Relaxed structures from a DFT study of Ti at the Σ13 (510)[001] symmetric tilt grain boundary in fcc Cu

They can include metastable forms and reference structures, such as a clean host or a free molecule. Learned potentials proposed many of the starting structures, and made any amorphous part.

A periodic cell (203 Cu and 1 Ti atoms, net moment 1 μB), relaxed in r2SCAN with the first 36 atoms held:
204
Lattice="10.727 0 0 0 9.1162 0 0 0 24.288" pbc="T T T"
Cu 2.682 0.606 0
Cu 6.257 0.606 0
Cu 9.833 0.606 0
Cu 0.894 4.289 0
Cu 4.47 4.289 0
Cu 8.045 4.289 0
Cu 2.682 6.128 0
Cu 6.257 6.128 0
Cu 9.833 6.128 0
Cu 0.894 7.963 0
Cu 4.47 7.963 0
Cu 8.045 7.963 0
Cu 2.682 2.718 1.156
Cu 6.257 2.718 1.156
Cu 9.833 2.718 1.156
Cu 0.894 0.916 1.518
Cu 4.47 0.916 1.518
Cu 8.045 0.916 1.518
Cu 2.682 8.123 1.769
Cu 6.257 8.123 1.769
Cu 9.833 8.123 1.769
Cu 0.894 6.397 1.901
Cu 4.47 6.397 1.901
Cu 8.045 6.397 1.901
Cu 0.894 6.397 22.387
Cu 4.47 6.397 22.387
Cu 8.045 6.397 22.387
Cu 2.682 8.123 22.519
Cu 6.257 8.123 22.519
Cu 9.833 8.123 22.519
Cu 0.894 0.916 22.77
Cu 4.47 0.916 22.77
Cu 8.045 0.916 22.77
Cu 2.682 2.718 23.132
Cu 6.257 2.718 23.132
Cu 9.833 2.718 23.132
Cu 2.682 4.811 2.244
Cu 6.258 4.81 2.244
Cu 9.833 4.81 2.243
Cu 0.897 3.08 2.743
Cu 4.469 3.081 2.743
Cu 8.046 3.08 2.745
Cu 2.683 1.214 3.151
Cu 6.257 1.213 3.152
Cu 9.836 1.213 3.152
Cu 0.897 8.514 3.486
Cu 4.47 8.514 3.486
Cu 8.047 8.514 3.486
Cu 2.683 6.787 3.811
Cu 6.257 6.787 3.808
Cu 9.836 6.786 3.807
Cu 0.898 5.116 4.109
Cu 4.47 5.117 4.11
Cu 8.048 5.116 4.11
Cu 2.684 3.38 4.449
Cu 6.255 3.381 4.445
Cu 9.841 3.381 4.444
Cu 0.9 1.589 4.825
Cu 4.469 1.589 4.824
Cu 8.048 1.587 4.821
Cu 2.686 8.917 5.211
Cu 6.256 8.915 5.209
Cu 9.841 8.915 5.209
Cu 0.901 7.157 5.592
Cu 4.47 7.156 5.592
Cu 8.049 7.158 5.586
Cu 2.685 5.417 5.927
Cu 6.257 5.418 5.918
Cu 9.842 5.418 5.918
Cu 0.902 3.694 6.224
Cu 4.47 3.694 6.224
Cu 8.05 3.687 6.208
Cu 6.259 1.955 6.544
Cu 9.84 1.954 6.544
Cu 2.687 1.956 6.559
Cu 0.905 0.199 6.927
Cu 4.469 0.199 6.928
Cu 8.05 0.198 6.918
Cu 2.687 7.518 7.318
Cu 6.258 7.526 7.306
Cu 9.844 7.526 7.307
Cu 0.905 5.73 7.703
Cu 4.47 5.729 7.702
Cu 8.052 5.723 7.67
Cu 2.687 3.998 8.047
Cu 6.264 3.992 8.023
Cu 9.839 3.992 8.024
Cu 0.902 2.326 8.335
Cu 4.475 2.326 8.337
Cu 8.052 2.323 8.326
Cu 6.266 0.598 8.64
Cu 9.839 0.599 8.64
Cu 2.689 0.588 8.663
Cu 0.905 7.904 8.985
Cu 4.475 7.904 8.986
Cu 8.053 7.891 8.968
Cu 2.69 6.028 9.437
Cu 6.282 6.038 9.369
Cu 9.821 6.037 9.371
Cu 0.892 4.304 9.921
Cu 4.49 4.304 9.921
Cu 8.051 4.299 9.888
Cu 2.692 2.708 10.248
Cu 6.27 2.704 10.233
Cu 9.835 2.705 10.233
Cu 0.898 0.981 10.368
Cu 4.483 0.98 10.369
Cu 8.055 0.988 10.367
Cu 6.287 8.218 10.605
Cu 9.822 8.216 10.603
Cu 2.691 8.179 10.655
Cu 0.833 6.429 10.978
Cu 4.548 6.428 10.979
Cu 8.05 6.387 10.987
Cu 2.692 1.142 12.149
Cu 6.296 1.134 12.147
Cu 9.815 1.135 12.147
Cu 0.868 2.92 12.144
Cu 4.517 2.92 12.147
Cu 8.054 2.989 12.145
Cu 6.241 4.807 12.142
Cu 9.867 4.806 12.126
Ti 2.69 4.851 12.145
Cu 0.877 8.519 12.148
Cu 4.505 8.519 12.149
Cu 8.056 8.49 12.148
Cu 0.83 6.426 13.311
Cu 4.549 6.428 13.311
Cu 8.059 6.387 13.303
Cu 2.691 8.176 13.64
Cu 6.289 8.215 13.691
Cu 9.823 8.216 13.691
Cu 0.898 0.982 13.925
Cu 4.485 0.981 13.926
Cu 8.055 0.987 13.928
Cu 2.693 2.708 14.047
Cu 6.273 2.706 14.056
Cu 9.837 2.708 14.054
Cu 0.892 4.303 14.37
Cu 4.492 4.304 14.369
Cu 8.055 4.301 14.403
Cu 2.69 6.024 14.852
Cu 6.285 6.037 14.921
Cu 9.824 6.037 14.925
Cu 0.905 7.903 15.306
Cu 4.476 7.904 15.305
Cu 8.055 7.89 15.325
Cu 2.689 0.587 15.629
Cu 6.267 0.599 15.651
Cu 9.84 0.6 15.651
Cu 0.902 2.326 15.957
Cu 4.476 2.327 15.956
Cu 8.052 2.325 15.965
Cu 2.689 3.998 16.246
Cu 6.266 3.991 16.268
Cu 9.841 3.99 16.268
Cu 0.908 5.73 16.589
Cu 4.47 5.73 16.587
Cu 8.052 5.723 16.622
Cu 2.689 7.518 16.971
Cu 6.259 7.526 16.982
Cu 9.846 7.527 16.984
Cu 0.905 0.199 17.364
Cu 4.47 0.199 17.364
Cu 8.051 0.2 17.372
Cu 2.687 1.955 17.733
Cu 6.259 1.953 17.748
Cu 9.841 1.952 17.747
Cu 0.902 3.693 18.067
Cu 4.47 3.694 18.067
Cu 8.05 3.686 18.085
Cu 2.687 5.418 18.362
Cu 6.257 5.419 18.37
Cu 9.844 5.419 18.37
Cu 0.902 7.157 18.698
Cu 4.471 7.157 18.698
Cu 8.05 7.16 18.703
Cu 2.686 8.915 19.079
Cu 6.257 8.913 19.082
Cu 9.841 8.913 19.082
Cu 0.9 1.588 19.467
Cu 4.469 1.589 19.466
Cu 8.048 1.586 19.471
Cu 2.684 3.38 19.84
Cu 6.254 3.381 19.844
Cu 9.841 3.381 19.844
Cu 0.898 5.117 20.179
Cu 4.469 5.117 20.18
Cu 8.047 5.117 20.178
Cu 2.684 6.785 20.479
Cu 6.258 6.785 20.482
Cu 9.837 6.785 20.482
Cu 0.898 8.513 20.804
Cu 4.469 8.514 20.803
Cu 8.047 8.514 20.803
Cu 2.683 1.214 21.139
Cu 6.257 1.212 21.137
Cu 9.835 1.213 21.137
Cu 0.897 3.08 21.545
Cu 4.468 3.08 21.546
Cu 8.045 3.079 21.542
Cu 2.681 4.811 22.046
Cu 6.257 4.81 22.046
Cu 9.832 4.81 22.045

A periodic cell (204 Cu and 1 Ti atoms), relaxed in r2SCAN with the first 36 atoms held:
205
Lattice="10.727 0 0 0 9.1162 0 0 0 24.288" pbc="T T T"
Cu 2.682 0.606 0
Cu 6.257 0.606 0
Cu 9.833 0.606 0
Cu 0.894 4.289 0
Cu 4.47 4.289 0
Cu 8.045 4.289 0
Cu 2.682 6.128 0
Cu 6.257 6.128 0
Cu 9.833 6.128 0
Cu 0.894 7.963 0
Cu 4.47 7.963 0
Cu 8.045 7.963 0
Cu 2.682 2.718 1.156
Cu 6.257 2.718 1.156
Cu 9.833 2.718 1.156
Cu 0.894 0.916 1.518
Cu 4.47 0.916 1.518
Cu 8.045 0.916 1.518
Cu 2.682 8.123 1.769
Cu 6.257 8.123 1.769
Cu 9.833 8.123 1.769
Cu 0.894 6.397 1.901
Cu 4.47 6.397 1.901
Cu 8.045 6.397 1.901
Cu 0.894 6.397 22.387
Cu 4.47 6.397 22.387
Cu 8.045 6.397 22.387
Cu 2.682 8.123 22.519
Cu 6.257 8.123 22.519
Cu 9.833 8.123 22.519
Cu 0.894 0.916 22.77
Cu 4.47 0.916 22.77
Cu 8.045 0.916 22.77
Cu 2.682 2.718 23.132
Cu 6.257 2.718 23.132
Cu 9.833 2.718 23.132
Cu 2.682 4.814 2.232
Cu 6.258 4.812 2.236
Cu 9.833 4.812 2.235
Cu 0.896 3.084 2.732
Cu 4.468 3.084 2.732
Cu 8.046 3.082 2.735
Cu 2.682 1.212 3.147
Cu 6.256 1.211 3.143
Cu 9.836 1.211 3.143
Cu 0.9 8.511 3.483
Cu 4.465 8.511 3.482
Cu 8.046 8.51 3.476
Cu 2.683 6.784 3.807
Cu 6.253 6.782 3.8
Cu 9.84 6.783 3.801
Cu 0.901 5.116 4.099
Cu 4.466 5.116 4.1
Cu 8.048 5.114 4.1
Cu 2.683 3.387 4.427
Cu 6.254 3.381 4.428
Cu 9.842 3.381 4.428
Cu 0.898 1.592 4.806
Cu 4.47 1.59 4.806
Cu 8.048 1.583 4.8
Cu 2.685 8.912 5.212
Cu 6.256 8.909 5.188
Cu 9.841 8.909 5.189
Cu 0.909 7.147 5.59
Cu 4.461 7.147 5.589
Cu 8.049 7.151 5.562
Cu 2.684 5.412 5.926
Cu 6.247 5.412 5.903
Cu 9.852 5.412 5.903
Cu 0.901 3.699 6.209
Cu 4.471 3.698 6.208
Cu 8.05 3.678 6.183
Cu 6.263 1.95 6.518
Cu 9.835 1.95 6.519
Cu 2.686 1.98 6.513
Cu 0.893 0.194 6.896
Cu 4.481 0.192 6.898
Cu 8.05 0.19 6.89
Cu 2.688 7.503 7.338
Cu 6.262 7.518 7.273
Cu 9.838 7.517 7.274
Cu 8.051 5.711 7.619
Cu 0.916 5.719 7.722
Cu 4.458 5.718 7.716
Cu 6.271 3.979 8.001
Cu 9.831 3.98 8.002
Cu 2.686 4.003 8.053
Cu 0.885 2.32 8.297
Cu 4.491 2.32 8.297
Cu 8.051 2.31 8.306
Cu 2.689 0.631 8.547
Cu 6.274 0.585 8.611
Cu 9.829 0.586 8.611
Cu 8.052 7.881 8.942
Cu 0.873 7.893 8.957
Cu 4.507 7.889 8.963
Cu 6.32 6.029 9.311
Cu 9.777 6.029 9.318
Cu 2.696 6.026 9.54
Cu 0.877 4.251 9.91
Cu 4.503 4.25 9.91
Cu 8.049 4.288 9.878
Cu 2.691 2.65 10.179
Cu 6.303 2.672 10.214
Cu 9.802 2.674 10.213
Cu 8.054 0.946 10.345
Cu 0.866 0.983 10.342
Cu 4.515 0.981 10.342
Cu 2.689 8.395 10.463
Cu 6.29 8.211 10.595
Cu 9.819 8.21 10.594
Cu 0.697 6.368 10.954
Cu 4.695 6.358 10.971
Cu 8.043 6.378 10.979
Cu 6.315 1.079 12.148
Cu 9.796 1.081 12.146
Cu 2.694 1.2 12.148
Cu 0.762 2.861 12.142
Cu 4.626 2.865 12.146
Cu 8.053 2.905 12.145
Ti 2.69 4.477 12.147
Cu 9.767 4.741 12.095
Cu 0.916 8.509 12.15
Cu 4.467 8.507 12.148
Cu 8.057 8.459 12.148
Cu 6.346 4.747 12.157
Cu 2.689 6.828 12.151
Cu 0.675 6.353 13.317
Cu 4.69 6.363 13.332
Cu 8.072 6.377 13.31
Cu 6.294 8.207 13.7
Cu 9.82 8.212 13.701
Cu 2.694 8.397 13.834
Cu 8.056 0.947 13.949
Cu 0.867 0.984 13.951
Cu 4.519 0.984 13.952
Cu 2.693 2.648 14.115
Cu 6.307 2.678 14.074
Cu 9.807 2.676 14.072
Cu 0.881 4.25 14.382
Cu 4.504 4.251 14.381
Cu 8.059 4.29 14.412
Cu 2.684 6.027 14.746
Cu 6.332 6.027 14.973
Cu 9.786 6.032 14.987
Cu 0.874 7.889 15.329
Cu 4.509 7.894 15.332
Cu 8.056 7.881 15.351
Cu 2.69 0.632 15.747
Cu 6.277 0.587 15.68
Cu 9.831 0.588 15.68
Cu 0.887 2.319 15.997
Cu 4.492 2.321 15.996
Cu 8.054 2.313 15.984
Cu 2.69 4.005 16.239
Cu 6.275 3.979 16.289
Cu 9.834 3.978 16.289
Cu 0.921 5.719 16.574
Cu 4.46 5.72 16.566
Cu 8.053 5.71 16.675
Cu 2.689 7.503 16.951
Cu 6.266 7.517 17.014
Cu 9.842 7.52 17.018
Cu 0.894 0.193 17.395
Cu 4.483 0.193 17.395
Cu 8.052 0.192 17.401
Cu 6.265 1.949 17.773
Cu 9.837 1.948 17.774
Cu 2.687 1.98 17.779
Cu 0.902 3.699 18.083
Cu 4.472 3.7 18.082
Cu 8.051 3.677 18.11
Cu 2.69 5.413 18.364
Cu 6.246 5.413 18.384
Cu 9.855 5.412 18.385
Cu 0.912 7.148 18.701
Cu 4.463 7.147 18.699
Cu 8.05 7.154 18.727
Cu 2.686 8.91 19.078
Cu 6.257 8.908 19.102
Cu 9.842 8.908 19.104
Cu 0.898 1.59 19.484
Cu 4.471 1.591 19.484
Cu 8.048 1.582 19.492
Cu 2.685 3.388 19.863
Cu 6.254 3.382 19.861
Cu 9.842 3.381 19.861
Cu 0.902 5.116 20.19
Cu 4.467 5.116 20.191
Cu 8.046 5.116 20.187
Cu 2.685 6.783 20.482
Cu 6.254 6.782 20.489
Cu 9.841 6.781 20.489
Cu 0.902 8.51 20.807
Cu 4.466 8.511 20.806
Cu 8.047 8.51 20.814
Cu 2.684 1.211 21.142
Cu 6.256 1.211 21.146
Cu 9.836 1.211 21.147
Cu 0.897 3.084 21.556
Cu 4.469 3.084 21.557
Cu 8.045 3.082 21.552
Cu 2.681 4.814 22.058
Cu 6.257 4.811 22.054
Cu 9.832 4.812 22.053

A periodic cell (203 Cu and 1 Ti atoms), relaxed in r2SCAN with the first 36 atoms held:
204
Lattice="10.727 0 0 0 9.1162 0 0 0 24.288" pbc="T T T"
Cu 2.682 0.606 0
Cu 6.257 0.606 0
Cu 9.833 0.606 0
Cu 0.894 4.289 0
Cu 4.47 4.289 0
Cu 8.045 4.289 0
Cu 2.682 6.128 0
Cu 6.257 6.128 0
Cu 9.833 6.128 0
Cu 0.894 7.963 0
Cu 4.47 7.963 0
Cu 8.045 7.963 0
Cu 2.682 2.718 1.156
Cu 6.257 2.718 1.156
Cu 9.833 2.718 1.156
Cu 0.894 0.916 1.518
Cu 4.47 0.916 1.518
Cu 8.045 0.916 1.518
Cu 2.682 8.123 1.769
Cu 6.257 8.123 1.769
Cu 9.833 8.123 1.769
Cu 0.894 6.397 1.901
Cu 4.47 6.397 1.901
Cu 8.045 6.397 1.901
Cu 0.894 6.397 22.387
Cu 4.47 6.397 22.387
Cu 8.045 6.397 22.387
Cu 2.682 8.123 22.519
Cu 6.257 8.123 22.519
Cu 9.833 8.123 22.519
Cu 0.894 0.916 22.77
Cu 4.47 0.916 22.77
Cu 8.045 0.916 22.77
Cu 2.682 2.718 23.132
Cu 6.257 2.718 23.132
Cu 9.833 2.718 23.132
Cu 2.681 4.81 2.239
Cu 6.258 4.81 2.241
Cu 9.834 4.81 2.239
Cu 0.894 3.077 2.746
Cu 4.47 3.079 2.742
Cu 8.046 3.079 2.741
Cu 2.68 1.212 3.151
Cu 6.258 1.212 3.151
Cu 9.834 1.211 3.151
Cu 0.894 8.515 3.481
Cu 4.471 8.512 3.483
Cu 8.046 8.513 3.484
Cu 2.682 6.785 3.801
Cu 6.259 6.786 3.804
Cu 9.832 6.785 3.802
Cu 0.894 5.113 4.106
Cu 4.471 5.115 4.105
Cu 8.046 5.115 4.105
Cu 2.684 3.379 4.444
Cu 6.26 3.379 4.44
Cu 9.833 3.378 4.444
Cu 0.894 1.58 4.825
Cu 4.468 1.583 4.818
Cu 8.051 1.583 4.818
Cu 2.683 8.91 5.205
Cu 6.26 8.913 5.208
Cu 9.835 8.909 5.21
Cu 0.895 7.16 5.575
Cu 4.472 7.157 5.583
Cu 8.049 7.157 5.586
Cu 2.684 5.418 5.91
Cu 6.261 5.418 5.913
Cu 9.831 5.42 5.911
Cu 0.895 3.685 6.211
Cu 4.476 3.687 6.208
Cu 8.044 3.69 6.211
Cu 2.682 1.946 6.545
Cu 9.836 1.947 6.549
Cu 6.262 1.95 6.534
Cu 0.896 0.186 6.933
Cu 4.472 0.194 6.923
Cu 8.05 0.195 6.925
Cu 2.684 7.522 7.306
Cu 6.261 7.525 7.306
Cu 9.838 7.518 7.315
Cu 0.894 5.738 7.66
Cu 4.476 5.726 7.674
Cu 8.046 5.73 7.69
Cu 2.692 3.993 8.005
Cu 6.262 3.993 8.025
Cu 9.827 3.997 8.005
Cu 0.896 2.307 8.322
Cu 4.481 2.319 8.316
Cu 8.043 2.322 8.32
Cu 6.262 0.599 8.64
Cu 2.689 0.58 8.651
Cu 9.835 0.58 8.656
Cu 0.901 7.875 9
Cu 4.472 7.889 8.979
Cu 8.052 7.896 8.979
Cu 2.697 6.038 9.37
Cu 6.246 6.033 9.381
Cu 9.835 6.029 9.405
Cu 0.899 4.309 9.798
Cu 4.47 4.301 9.886
Cu 8.044 4.308 9.898
Cu 2.695 2.699 10.199
Cu 6.261 2.715 10.239
Cu 9.83 2.707 10.204
Cu 0.901 0.969 10.371
Cu 4.479 0.983 10.365
Cu 8.048 0.985 10.366
Cu 2.696 8.184 10.633
Cu 6.258 8.217 10.6
Cu 9.837 8.174 10.639
Cu 0.934 6.334 11.001
Cu 4.478 6.393 10.995
Cu 8 6.417 10.976
Cu 2.714 1.132 12.147
Cu 9.823 1.132 12.143
Cu 6.265 1.16 12.145
Ti 0.904 3.047 12.136
Cu 4.459 2.984 12.139
Cu 8.074 2.979 12.146
Cu 6.269 4.806 12.12
Cu 9.742 4.899 12.072
Cu 0.905 8.483 12.149
Cu 4.504 8.502 12.147
Cu 8.028 8.504 12.145
Cu 2.784 4.898 12.315
Cu 0.876 6.358 13.307
Cu 4.559 6.424 13.321
Cu 8.024 6.407 13.303
Cu 2.702 8.179 13.658
Cu 6.275 8.231 13.7
Cu 9.833 8.187 13.66
Cu 0.907 0.975 13.92
Cu 4.484 0.985 13.927
Cu 8.055 0.99 13.925
Cu 6.268 2.719 14.047
Cu 2.709 2.711 14.081
Cu 9.837 2.71 14.082
Cu 4.493 4.314 14.398
Cu 8.055 4.308 14.396
Cu 0.911 4.314 14.471
Cu 2.708 6.037 14.886
Cu 6.285 6.043 14.933
Cu 9.825 6.038 14.909
Cu 0.903 7.886 15.296
Cu 4.483 7.902 15.319
Cu 8.058 7.898 15.319
Cu 2.694 0.587 15.635
Cu 9.84 0.587 15.639
Cu 6.269 0.608 15.655
Cu 0.904 2.317 15.965
Cu 4.487 2.327 15.97
Cu 8.05 2.326 15.972
Cu 2.699 4.001 16.28
Cu 6.269 3.994 16.267
Cu 9.839 3.998 16.279
Cu 0.906 5.743 16.62
Cu 4.481 5.733 16.608
Cu 8.057 5.731 16.62
Cu 2.689 7.522 16.974
Cu 6.268 7.533 16.991
Cu 9.846 7.525 16.983
Cu 0.903 0.193 17.358
Cu 4.475 0.203 17.369
Cu 8.056 0.201 17.369
Cu 2.688 1.952 17.742
Cu 9.843 1.951 17.743
Cu 6.266 1.954 17.76
Cu 0.901 3.691 18.078
Cu 4.479 3.692 18.08
Cu 8.052 3.69 18.082
Cu 2.69 5.422 18.376
Cu 6.264 5.421 18.375
Cu 9.842 5.422 18.378
Cu 0.901 7.164 18.712
Cu 4.473 7.162 18.705
Cu 8.054 7.162 18.708
Cu 2.687 8.912 19.08
Cu 6.262 8.916 19.084
Cu 9.84 8.913 19.082
Cu 0.899 1.585 19.467
Cu 4.469 1.587 19.473
Cu 8.054 1.586 19.474
Cu 2.686 3.381 19.845
Cu 6.26 3.382 19.848
Cu 9.837 3.381 19.846
Cu 0.898 5.116 20.183
Cu 4.472 5.118 20.183
Cu 8.049 5.118 20.183
Cu 2.685 6.785 20.486
Cu 6.26 6.786 20.484
Cu 9.838 6.785 20.487
Cu 0.897 8.516 20.808
Cu 4.473 8.515 20.805
Cu 8.047 8.515 20.807
Cu 2.683 1.212 21.138
Cu 6.259 1.214 21.138
Cu 9.838 1.212 21.138
Cu 0.895 3.08 21.544
Cu 4.47 3.081 21.547
Cu 8.046 3.081 21.546
Cu 6.256 4.81 22.048
Cu 2.682 4.811 22.051
Cu 9.833 4.81 22.05

A periodic cell (203 Cu and 1 Ti atoms), relaxed in r2SCAN with the first 36 atoms held:
204
Lattice="10.727 0 0 0 9.1162 0 0 0 24.288" pbc="T T T"
Cu 2.682 0.606 0
Cu 6.257 0.606 0
Cu 9.833 0.606 0
Cu 0.894 4.289 0
Cu 4.47 4.289 0
Cu 8.045 4.289 0
Cu 2.682 6.128 0
Cu 6.257 6.128 0
Cu 9.833 6.128 0
Cu 0.894 7.963 0
Cu 4.47 7.963 0
Cu 8.045 7.963 0
Cu 2.682 2.718 1.156
Cu 6.257 2.718 1.156
Cu 9.833 2.718 1.156
Cu 0.894 0.916 1.518
Cu 4.47 0.916 1.518
Cu 8.045 0.916 1.518
Cu 2.682 8.123 1.769
Cu 6.257 8.123 1.769
Cu 9.833 8.123 1.769
Cu 0.894 6.397 1.901
Cu 4.47 6.397 1.901
Cu 8.045 6.397 1.901
Cu 0.894 6.397 22.387
Cu 4.47 6.397 22.387
Cu 8.045 6.397 22.387
Cu 2.682 8.123 22.519
Cu 6.257 8.123 22.519
Cu 9.833 8.123 22.519
Cu 0.894 0.916 22.77
Cu 4.47 0.916 22.77
Cu 8.045 0.916 22.77
Cu 2.682 2.718 23.132
Cu 6.257 2.718 23.132
Cu 9.833 2.718 23.132
Cu 2.682 4.809 2.245
Cu 6.257 4.81 2.242
Cu 9.834 4.81 2.242
Cu 0.896 3.079 2.745
Cu 4.471 3.079 2.746
Cu 8.046 3.079 2.744
Cu 6.253 1.212 3.15
Cu 9.839 1.212 3.149
Cu 2.682 1.211 3.154
Cu 0.897 8.515 3.488
Cu 4.47 8.515 3.487
Cu 8.046 8.517 3.485
Cu 2.684 6.791 3.8
Cu 6.255 6.788 3.805
Cu 9.836 6.788 3.804
Cu 0.895 5.117 4.108
Cu 4.472 5.116 4.109
Cu 8.046 5.117 4.104
Cu 2.684 3.376 4.45
Cu 6.26 3.379 4.444
Cu 9.835 3.379 4.443
Cu 0.9 1.585 4.829
Cu 4.468 1.586 4.829
Cu 8.049 1.582 4.811
Cu 2.686 8.913 5.219
Cu 6.256 8.916 5.209
Cu 9.839 8.915 5.209
Cu 0.9 7.159 5.591
Cu 4.471 7.158 5.592
Cu 8.048 7.161 5.578
Cu 2.685 5.426 5.897
Cu 6.261 5.419 5.912
Cu 9.836 5.421 5.911
Cu 0.891 3.691 6.214
Cu 4.479 3.69 6.215
Cu 8.049 3.687 6.21
Cu 6.271 1.949 6.54
Cu 9.828 1.949 6.541
Cu 2.685 1.951 6.562
Cu 0.9 0.193 6.935
Cu 4.473 0.194 6.936
Cu 8.05 0.196 6.924
Cu 2.687 7.507 7.325
Cu 6.265 7.527 7.304
Cu 9.836 7.529 7.303
Cu 0.893 5.734 7.69
Cu 4.481 5.735 7.692
Cu 8.05 5.735 7.669
Cu 2.687 4.019 7.988
Cu 6.281 3.999 8.021
Cu 9.819 3.998 8.019
Cu 0.887 2.327 8.332
Cu 4.49 2.328 8.333
Cu 8.05 2.314 8.336
Cu 2.691 0.59 8.666
Cu 6.263 0.588 8.653
Cu 9.84 0.59 8.653
Cu 0.9 7.889 8.993
Cu 4.477 7.889 8.994
Cu 8.053 7.914 8.987
Cu 2.686 5.986 9.434
Cu 6.299 6.075 9.372
Cu 9.803 6.075 9.37
Cu 0.789 4.338 9.88
Cu 4.583 4.338 9.883
Cu 8.053 4.304 9.897
Cu 6.282 2.691 10.248
Cu 9.823 2.687 10.245
Ti 2.688 2.783 10.268
Cu 0.879 0.962 10.386
Cu 4.504 0.963 10.388
Cu 8.052 0.967 10.382
Cu 2.69 8.187 10.633
Cu 6.274 8.182 10.644
Cu 9.833 8.183 10.644
Cu 0.879 6.394 10.998
Cu 4.494 6.394 10.999
Cu 8.052 6.383 11.005
Cu 2.692 1.125 12.185
Cu 6.271 1.14 12.166
Cu 9.838 1.14 12.165
Cu 0.864 2.991 12.178
Cu 4.515 2.99 12.177
Cu 8.054 2.97 12.156
Cu 2.691 4.83 12.174
Cu 6.286 4.822 12.176
Cu 9.82 4.822 12.17
Cu 0.905 8.496 12.164
Cu 4.477 8.496 12.164
Cu 8.054 8.503 12.162
Cu 0.901 6.387 13.314
Cu 4.484 6.389 13.316
Cu 8.056 6.395 13.316
Cu 2.692 8.164 13.686
Cu 6.269 8.188 13.678
Cu 9.841 8.187 13.677
Cu 0.899 0.986 13.929
Cu 4.482 0.985 13.93
Cu 8.055 0.977 13.934
Cu 2.691 2.733 14.037
Cu 6.282 2.704 14.079
Cu 9.828 2.704 14.079
Cu 0.889 4.301 14.416
Cu 4.495 4.301 14.415
Cu 8.056 4.302 14.398
Cu 2.691 6.017 14.909
Cu 6.27 6.03 14.907
Cu 9.84 6.03 14.907
Cu 0.9 7.896 15.311
Cu 4.481 7.896 15.312
Cu 8.054 7.894 15.315
Cu 2.689 0.595 15.632
Cu 6.265 0.593 15.644
Cu 9.841 0.591 15.644
Cu 0.902 2.324 15.964
Cu 4.475 2.324 15.964
Cu 8.053 2.32 15.975
Cu 2.689 3.985 16.27
Cu 6.269 3.993 16.274
Cu 9.838 3.992 16.274
Cu 0.902 5.729 16.607
Cu 4.478 5.729 16.607
Cu 8.053 5.728 16.608
Cu 2.689 7.524 16.98
Cu 6.264 7.522 16.982
Cu 9.841 7.522 16.981
Cu 0.901 0.196 17.366
Cu 4.475 0.197 17.367
Cu 8.051 0.196 17.367
Cu 2.688 1.946 17.745
Cu 6.26 1.949 17.748
Cu 9.841 1.948 17.748
Cu 0.898 3.689 18.079
Cu 4.475 3.689 18.079
Cu 8.05 3.688 18.081
Cu 2.687 5.417 18.372
Cu 6.263 5.418 18.374
Cu 9.838 5.418 18.375
Cu 0.899 7.156 18.705
Cu 4.473 7.156 18.705
Cu 8.05 7.157 18.704
Cu 2.686 8.911 19.083
Cu 6.262 8.91 19.082
Cu 9.836 8.91 19.082
Cu 0.898 1.585 19.47
Cu 4.472 1.585 19.47
Cu 8.047 1.583 19.47
Cu 2.684 3.378 19.844
Cu 6.26 3.379 19.847
Cu 9.835 3.379 19.847
Cu 0.896 5.116 20.183
Cu 4.472 5.116 20.183
Cu 8.047 5.116 20.182
Cu 2.684 6.783 20.483
Cu 6.26 6.784 20.484
Cu 9.835 6.785 20.484
Cu 0.896 8.514 20.804
Cu 4.472 8.514 20.803
Cu 8.047 8.513 20.806
Cu 2.683 1.211 21.14
Cu 6.259 1.212 21.137
Cu 9.834 1.211 21.137
Cu 0.894 3.079 21.545
Cu 4.47 3.079 21.546
Cu 8.046 3.079 21.547
Cu 2.681 4.809 22.047
Cu 6.257 4.809 22.049
Cu 9.832 4.81 22.049
